Relaxed surfaces of La3Ga5O12 (Ia-3d)

Miller indices refer to the conventional cell with roughly a = 12.7 Å. A slab's termination, or an adsorbate's site, needn't be the most stable one. Unless it was free, the lattice is the bulk crystal's, which may come from another functional.

A (100) slab (40 Ga, 24 La and 96 O atoms), relaxed in r2SCAN with the first 68 atoms held:
160
Lattice="12.6623 0 0 0 12.6623 0 0 0 28.3023" pbc="T T F"
O 3.563 1.294 11.938
O 9.099 5.037 11.938
O 2.768 7.625 11.938
O 9.895 11.368 11.938
O 7.625 2.536 12.171
O 5.037 3.796 12.171
O 11.368 8.867 12.171
O 1.294 10.127 12.171
La 1.583 0 12.568
Ga 4.748 0 12.568
La 7.914 0 12.568
Ga 11.079 0 12.568
Ga 3.166 3.166 12.568
Ga 9.497 3.166 12.568
Ga 1.583 6.331 12.568
La 4.748 6.331 12.568
Ga 7.914 6.331 12.568
La 11.079 6.331 12.568
Ga 3.166 9.497 12.568
Ga 9.497 9.497 12.568
O 1.294 2.536 12.966
O 11.368 3.796 12.966
O 5.037 8.867 12.966
O 7.625 10.127 12.966
O 9.895 1.294 13.198
O 2.768 5.037 13.198
O 9.099 7.625 13.198
O 3.563 11.368 13.198
O 5.933 0.63 13.863
O 6.729 5.701 13.863
O 0.398 6.961 13.863
O 12.264 12.032 13.863
Ga 0 3.166 14.151
La 6.331 3.166 14.151
La 0 9.497 14.151
Ga 6.331 9.497 14.151
O 3.796 2.768 14.44
O 8.867 3.563 14.44
O 2.536 9.099 14.44
O 10.127 9.895 14.44
O 1.871 0.398 15.104
O 10.791 5.933 15.104
O 4.46 6.729 15.104
O 8.202 12.264 15.104
O 12.032 1.871 15.336
O 0.63 4.46 15.336
O 6.961 8.202 15.336
O 5.701 10.791 15.336
Ga 0 0 15.734
Ga 6.331 0 15.734
Ga 3.166 1.583 15.734
La 9.497 1.583 15.734
La 3.166 4.748 15.734
Ga 9.497 4.748 15.734
Ga 0 6.331 15.734
Ga 6.331 6.331 15.734
Ga 3.166 7.914 15.734
La 9.497 7.914 15.734
La 3.166 11.079 15.734
Ga 9.497 11.079 15.734
O 6.961 1.871 16.132
O 5.701 4.46 16.132
O 12.032 8.202 16.132
O 0.63 10.791 16.132
O 4.46 0.398 16.364
O 8.202 5.933 16.364
O 1.871 6.729 16.364
O 10.791 12.264 16.364
O 10.697 2.858 7.991
O 1.965 3.473 7.991
O 8.296 9.189 7.991
O 4.366 9.805 7.991
Ga 0 3.166 8.128
Ga 6.331 9.497 8.128
O 10.932 0.125 8.735
O 1.731 6.206 8.735
O 8.062 6.456 8.735
O 4.601 12.537 8.735
O 0.538 1.662 9.117
O 12.124 4.669 9.117
O 5.793 7.993 9.117
O 6.869 11 9.117
Ga 9.958 1.577 9.22
Ga 2.705 4.754 9.22
Ga 9.036 7.908 9.22
Ga 3.627 11.086 9.22
La 3.151 1.622 9.285
La 9.511 4.709 9.285
La 3.18 7.953 9.285
La 9.482 11.041 9.285
Ga 6.31 0.153 9.55
Ga 6.352 6.178 9.55
Ga 0.021 6.485 9.55
Ga 12.641 12.509 9.55
O 8.337 0.55 9.617
O 4.325 5.782 9.617
O 10.656 6.881 9.617
O 2.006 12.113 9.617
O 5.636 1.886 9.824
O 7.026 4.445 9.824
O 0.695 8.217 9.824
O 11.967 10.776 9.824
O 10.151 2.762 10.688
O 2.511 3.569 10.688
O 8.842 9.093 10.688
O 3.82 9.9 10.688
Ga 6.331 3.166 10.907
Ga 0 9.497 10.907
La 0 3.166 11.053
La 6.331 9.497 11.053
O 12.302 0.605 11.328
O 0.36 5.726 11.328
O 6.691 6.936 11.328
O 5.971 12.057 11.328
O 2.482 2.747 16.947
O 10.181 3.584 16.947
O 3.85 9.078 16.947
O 8.813 9.915 16.947
Ga 6.331 3.166 17.312
Ga 0 9.497 17.312
La 0 3.166 17.52
La 6.331 9.497 17.52
O 0.361 0.624 17.624
O 12.301 5.707 17.624
O 5.97 6.955 17.624
O 6.692 12.038 17.624
O 9.055 1.288 18.207
O 3.607 5.043 18.207
O 9.938 7.619 18.207
O 2.724 11.374 18.207
O 4.997 2.678 18.604
O 7.665 3.653 18.604
O 1.334 9.009 18.604
O 11.328 9.984 18.604
Ga 3.041 3.092 18.699
Ga 9.621 3.239 18.699
Ga 3.29 9.423 18.699
Ga 9.372 9.57 18.699
Ga 7.893 0.03 18.894
La 11.07 0.041 18.907
La 1.592 6.291 18.907
Ga 4.769 6.301 18.894
La 7.923 6.372 18.907
Ga 11.1 6.361 18.894
Ga 1.562 12.632 18.894
La 4.739 12.622 18.907
O 11.174 2.371 19.228
O 1.488 3.96 19.228
O 7.819 8.702 19.228
O 4.843 10.291 19.228
O 2.79 1.291 19.422
O 9.872 5.04 19.422
O 3.541 7.622 19.422
O 9.121 11.371 19.422
O 6.761 0.918 20.097
O 5.901 5.413 20.097
O 12.232 7.25 20.097
O 0.43 11.744 20.097
La 6.331 3.166 20.403
La 0 9.497 20.403
